Relaxed structures: I4/mcm CuAl2(211) on Fm-3m Cu(110)

3 cells of CuAl2(211) on 12 of Cu(110), with [01-1] along [1-1-4]; the film is strained by −0.7% and −1.3% in the plane and +1.2% along its normal. The learned potential PET-MAD placed the film on the substrate, for up to three pairs of terminations. DFT then relaxed up to 6 Å on each side of the interface, with the rest of the substrate held and the rest of the film rigid, and the same atoms of each slab alone.

The interface (60 Al and 150 Cu atoms), relaxed in r2SCAN+rVV10:
210
Lattice="2.5239 7.1388 0 -12.6197 7.1388 0 0 0 36" pbc="T T F"
Cu -1.258 1.783 6.537
Cu -8.83 5.352 6.537
Cu -6.306 5.352 6.537
Cu -3.782 5.352 6.537
Cu -1.258 5.352 6.537
Cu 1.266 5.352 6.537
Cu -11.354 8.922 6.537
Cu -8.83 8.922 6.537
Cu -6.306 8.921 6.537
Cu -3.782 8.922 6.537
Cu -1.258 8.921 6.537
Cu -8.83 12.491 6.537
Cu -5.044 3.568 7.673
Cu -2.52 3.568 7.673
Cu 0.004 3.568 7.673
Cu -12.616 7.137 7.673
Cu -10.092 7.137 7.673
Cu -7.568 7.137 7.673
Cu -5.044 7.137 7.673
Cu -2.52 7.137 7.673
Cu 0.004 7.137 7.673
Cu -10.092 10.706 7.673
Cu -7.568 10.706 7.673
Cu -5.044 10.706 7.673
Cu -1.257 1.785 8.97
Cu -8.829 5.354 8.97
Cu -6.305 5.354 8.97
Cu -3.781 5.354 8.97
Cu -1.257 5.354 8.97
Cu 1.267 5.354 8.97
Cu -11.353 8.924 8.97
Cu -8.829 8.924 8.97
Cu -6.305 8.924 8.97
Cu -3.781 8.924 8.97
Cu -1.257 8.924 8.97
Cu -8.829 12.493 8.97
Cu 0.001 0 10.205
Cu -5.046 3.569 10.205
Cu -2.523 3.569 10.205
Cu 0.001 3.569 10.205
Cu -10.094 7.139 10.205
Cu -7.57 7.139 10.205
Cu -5.046 7.139 10.205
Cu -2.523 7.139 10.205
Cu 0.001 7.139 10.205
Cu -10.094 10.708 10.205
Cu -7.57 10.708 10.205
Cu -5.046 10.708 10.205
Cu -1.262 1.785 11.443
Cu -8.834 5.354 11.443
Cu -6.31 5.354 11.443
Cu -3.786 5.354 11.443
Cu -1.262 5.354 11.443
Cu 1.262 5.354 11.443
Cu -11.358 8.924 11.443
Cu -8.834 8.924 11.443
Cu -6.31 8.924 11.443
Cu -3.786 8.924 11.443
Cu -1.262 8.924 11.443
Cu -8.834 12.493 11.443
Cu -5.05 3.564 12.71
Cu -2.531 3.565 12.696
Cu 0.003 3.571 12.703
Cu -10.096 7.144 12.703
Cu -7.57 7.145 12.712
Cu -5.053 7.141 12.699
Cu -2.523 7.135 12.705
Cu 0.005 7.127 12.701
Cu 2.513 7.134 12.706
Cu -10.096 10.704 12.727
Cu -7.575 10.716 12.697
Cu -5.046 10.72 12.704
Cu -1.266 1.799 13.943
Cu -1.264 5.335 13.942
Cu -3.803 5.359 13.94
Cu -6.308 8.945 13.949
Cu -8.851 12.504 13.947
Cu 1.266 5.327 14.01
Cu -8.828 5.375 13.956
Cu -6.298 5.361 13.976
Cu -11.364 8.915 13.954
Cu -8.832 8.925 13.978
Cu -3.794 8.916 13.951
Cu -1.268 8.909 13.966
Cu -5.074 3.549 15.225
Cu -2.569 3.589 15.195
Cu 0.025 3.569 15.223
Cu -10.097 7.116 15.213
Cu -7.544 7.147 15.217
Cu -2.524 7.101 15.224
Cu 0.011 7.105 15.174
Cu 2.475 7.129 15.204
Cu -5.063 7.153 15.209
Cu -7.586 10.77 15.181
Cu -5.035 10.758 15.203
Cu -10.088 10.698 15.281
Cu -1.348 1.883 16.403
Cu -3.845 5.32 16.424
Cu -1.235 5.302 16.434
Cu -11.339 8.877 16.42
Cu -3.796 8.889 16.432
Cu -6.336 9.056 16.418
Cu -8.79 5.409 16.509
Cu -8.817 8.888 16.48
Cu -1.288 8.879 16.474
Cu -8.9 12.534 16.451
Cu -6.27 5.402 16.555
Cu 1.279 5.21 16.749
Cu -0.139 0.208 17.639
Cu 0.028 7.18 17.567
Cu -7.631 10.859 17.648
Cu -7.537 7.234 17.747
Cu -5.152 7.429 17.74
Cu -4.96 10.768 17.693
Cu -5.085 3.298 17.761
Cu 0.013 3.271 17.832
Cu -2.568 3.733 17.839
Cu -2.656 6.931 17.782
Cu -10.132 7.082 17.786
Cu -10.079 10.38 17.917
Al -4.703 5.387 18.763
Cu -9.548 12.608 18.847
Al -0.729 5.293 18.864
Cu -6.324 9.386 19.022
Al -8.379 5.413 19.23
Al -1.583 1.941 19.259
Al -11.561 8.524 19.319
Al -8.807 8.635 19.328
Cu -1.193 7.903 19.436
Al -3.746 8.69 19.385
Al -3.965 3.099 19.926
Cu 1.094 6.646 19.947
Al -11.183 11.121 19.946
Cu -6.4 3.971 20.011
Al -8.052 11.111 20.007
Al -6.298 7.259 20.065
Al -2.71 6.186 20.237
Cu -10.415 6.486 20.23
Cu -0.19 2.562 21.26
Cu -4.518 5.024 21.346
Cu -8.55 7.256 21.398
Al -5.741 10.101 21.381
Al -9.812 12.762 21.586
Al -0.236 5.216 21.713
Al -1.5 8.083 21.817
Al -6.867 5.546 21.997
Al -4.332 7.529 21.963
Al -10.937 8.147 22.034
Al -2.395 3.413 22.055
Al -8.656 9.672 22.066
Al 1.244 7.714 22.324
Al -3.104 10.126 22.317
Al -7.128 12.333 22.347
Cu -10.984 10.664 22.493
Cu -2.574 5.833 22.625
Cu -6.701 8.111 22.56
Cu -0.659 6.73 23.726
Cu -4.925 9.14 23.744
Cu -9.113 11.516 23.735
Al -0.226 2.569 23.913
Al -4.495 4.95 23.942
Al -8.671 7.316 23.953
Al -3.232 2.075 24.286
Al -7.439 4.455 24.286
Al -11.646 6.834 24.286
Al 1.195 5.154 24.383
Al -3.011 7.534 24.383
Al -7.218 9.913 24.383
Al -1.761 4.663 24.686
Al -5.968 7.043 24.686
Al -10.175 9.422 24.686
Cu 1.19 7.63 24.9
Cu -3.016 10.009 24.9
Cu -7.223 12.389 24.9
Cu -3.666 3.767 26.096
Cu -7.873 6.146 26.096
Cu -12.079 8.526 26.096
Al -0.723 6.752 26.323
Al -4.93 9.132 26.323
Al -9.136 11.511 26.323
Al 0.526 3.852 26.609
Al -3.68 6.232 26.609
Al -7.887 8.611 26.609
Al -1.803 2.168 26.726
Al -6.009 4.547 26.726
Al -10.216 6.927 26.726
Al 1.956 6.474 27.017
Al -2.251 8.854 27.017
Al -6.457 11.233 27.017
Cu -1.761 4.678 27.227
Cu -5.967 7.058 27.227
Cu -10.174 9.437 27.227
Cu 0.121 5.577 28.516
Cu -4.085 7.957 28.516
Cu -8.292 10.336 28.516
Al -3.519 3.597 28.735
Al -7.726 5.976 28.735
Al -11.932 8.356 28.735
Al -2.215 6.349 29.012
Al -6.421 8.729 29.012
Al -10.628 11.109 29.012
Al 0.296 8.036 29.104
Al -3.911 10.415 29.104
Al -8.118 12.795 29.104
Al -0.838 3.397 29.176
Al -5.045 5.777 29.176
Al -9.251 8.156 29.176
Cu 2.164 6.351 29.533
Cu -2.042 8.73 29.533
Cu -6.249 11.11 29.533

The strained slab of I4/mcm CuAl2(211) alone (60 Al and 30 Cu atoms), relaxed in r2SCAN+rVV10:
90
Lattice="2.5239 7.1388 0 -12.6197 7.1388 0 0 0 24" pbc="T T F"
Cu -1.537 8.021 6.801
Cu -5.744 10.401 6.801
Cu -9.951 12.779 6.801
Al -1.108 3.893 7.145
Al -5.315 6.273 7.145
Al -9.522 8.649 7.143
Al 0.284 0.892 7.319
Al -3.922 3.273 7.318
Al -8.128 5.654 7.318
Al 0.364 6.365 7.288
Al -3.843 8.745 7.288
Al -8.05 11.123 7.287
Al -2.604 6.033 7.605
Al -6.811 8.413 7.605
Al -11.016 10.79 7.606
Cu -2.053 1.688 7.81
Cu -6.26 4.067 7.811
Cu -10.466 6.446 7.811
Cu -0.192 2.588 9.07
Cu -4.399 4.968 9.071
Cu -8.606 7.347 9.071
Al -1.409 7.952 9.298
Al -5.616 10.331 9.298
Al -9.823 12.711 9.298
Al -0.187 5.08 9.612
Al -4.394 7.46 9.612
Al -8.601 9.839 9.611
Al -2.496 3.401 9.727
Al -6.702 5.781 9.727
Al -10.908 8.16 9.726
Al 1.264 7.658 10.009
Al -2.942 10.037 10.009
Al -7.149 12.417 10.009
Cu -2.515 5.88 10.214
Cu -6.722 8.26 10.214
Cu -10.929 10.639 10.214
Cu -0.662 6.763 11.438
Cu -4.868 9.142 11.438
Cu -9.075 11.522 11.438
Al -0.216 2.589 11.634
Al -4.423 4.968 11.634
Al -8.629 7.348 11.634
Al -3.196 2.097 11.96
Al -7.403 4.477 11.96
Al -11.61 6.856 11.96
Al 1.231 5.176 12.057
Al -2.975 7.556 12.057
Al -7.182 9.935 12.057
Al -1.725 4.685 12.361
Al -5.932 7.064 12.361
Al -10.138 9.444 12.361
Cu 1.226 7.651 12.574
Cu -2.98 10.031 12.574
Cu -7.187 12.411 12.574
Cu -3.63 3.789 13.77
Cu -7.837 6.168 13.77
Cu -12.043 8.548 13.77
Al -0.687 6.774 13.997
Al -4.894 9.153 13.997
Al -9.1 11.533 13.997
Al 0.562 3.874 14.283
Al -3.644 6.254 14.283
Al -7.851 8.633 14.283
Al -1.767 2.19 14.4
Al -5.973 4.569 14.4
Al -10.18 6.949 14.4
Al 1.992 6.496 14.691
Al -2.215 8.876 14.691
Al -6.421 11.255 14.691
Cu -1.725 4.7 14.901
Cu -5.931 7.08 14.901
Cu -10.138 9.459 14.901
Cu 0.157 5.599 16.19
Cu -4.049 7.979 16.19
Cu -8.256 10.358 16.19
Al -3.483 3.618 16.409
Al -7.69 5.998 16.409
Al -11.896 8.378 16.409
Al -2.179 6.371 16.686
Al -6.385 8.751 16.686
Al -10.592 11.131 16.686
Al -0.802 3.419 16.85
Al -5.009 5.799 16.85
Al 0.332 8.058 16.779
Al -9.215 8.178 16.85
Al -3.875 10.437 16.779
Al -8.082 12.817 16.779
Cu 2.2 6.373 17.207
Cu -2.006 8.752 17.207
Cu -6.213 11.132 17.207
